Relaxed crystal structures

Ce2Ni3Zn14 (R-3m), relaxed in r2SCAN:
{"group": "R-3m", "cell": {"a": 8.808, "c": 12.884}, "sites": [["Ce", "6c", 0, 0, 0.3403], ["Zn", "6c", 0, 0, 0.1043], ["Ni", "9d", 0.5, 0, 0.5], ["Zn", "18f", 0.2893, 0, 0], ["Zn", "18h", 0.5041, 0.4959, 0.1518]]}

CeNi5Si3 (Cmcm), relaxed in r2SCAN:
{"group": "Cmcm", "cell": {"a": 3.676, "b": 11.648, "c": 11.544}, "sites": [["Ce", "4c", 0, 0.1612, 0.25], ["Ni", "4a", 0, 0, 0], ["Ni", "8f", 0, 0.8038, 0.0654], ["Ni", "8f", 0, 0.4483, 0.1454], ["Si", "8f", 0, 0.6164, 0.0379], ["Si", "4c", 0, 0.8864, 0.25]]}

CeNi5Ga3 (Cmcm), relaxed in r2SCAN:
{"group": "Cmcm", "cell": {"a": 3.838, "b": 12.07, "c": 11.488}, "sites": [["Ce", "4c", 0, 0.1826, 0.25], ["Ni", "4a", 0, 0, 0], ["Ni", "8f", 0, 0.8105, 0.0649], ["Ni", "8f", 0, 0.4498, 0.1422], ["Ga", "8f", 0, 0.6217, 0.0456], ["Ga", "4c", 0, 0.9041, 0.25]]}

CeNi6Si2 (Cmcm), relaxed in r2SCAN:
{"group": "Cmcm", "cell": {"a": 3.741, "b": 11.485, "c": 11.526}, "sites": [["Ce", "4c", 0, 0.1737, 0.25], ["Ni", "4a", 0, 0, 0], ["Ni", "8f", 0, 0.8054, 0.0619], ["Ni", "8f", 0, 0.4503, 0.1438], ["Si", "8f", 0, 0.6169, 0.0378], ["Ni", "4c", 0, 0.8911, 0.25]]}

CeNi5SnSi2 (Cmcm), relaxed in r2SCAN:
{"group": "Cmcm", "cell": {"a": 3.763, "b": 12.069, "c": 11.835}, "sites": [["Ce", "4c", 0, 0.1441, 0.25], ["Ni", "4a", 0, 0, 0], ["Ni", "8f", 0, 0.8026, 0.0491], ["Ni", "8f", 0, 0.4602, 0.1406], ["Si", "8f", 0, 0.6177, 0.0342], ["Sn", "4c", 0, 0.8715, 0.25]]}
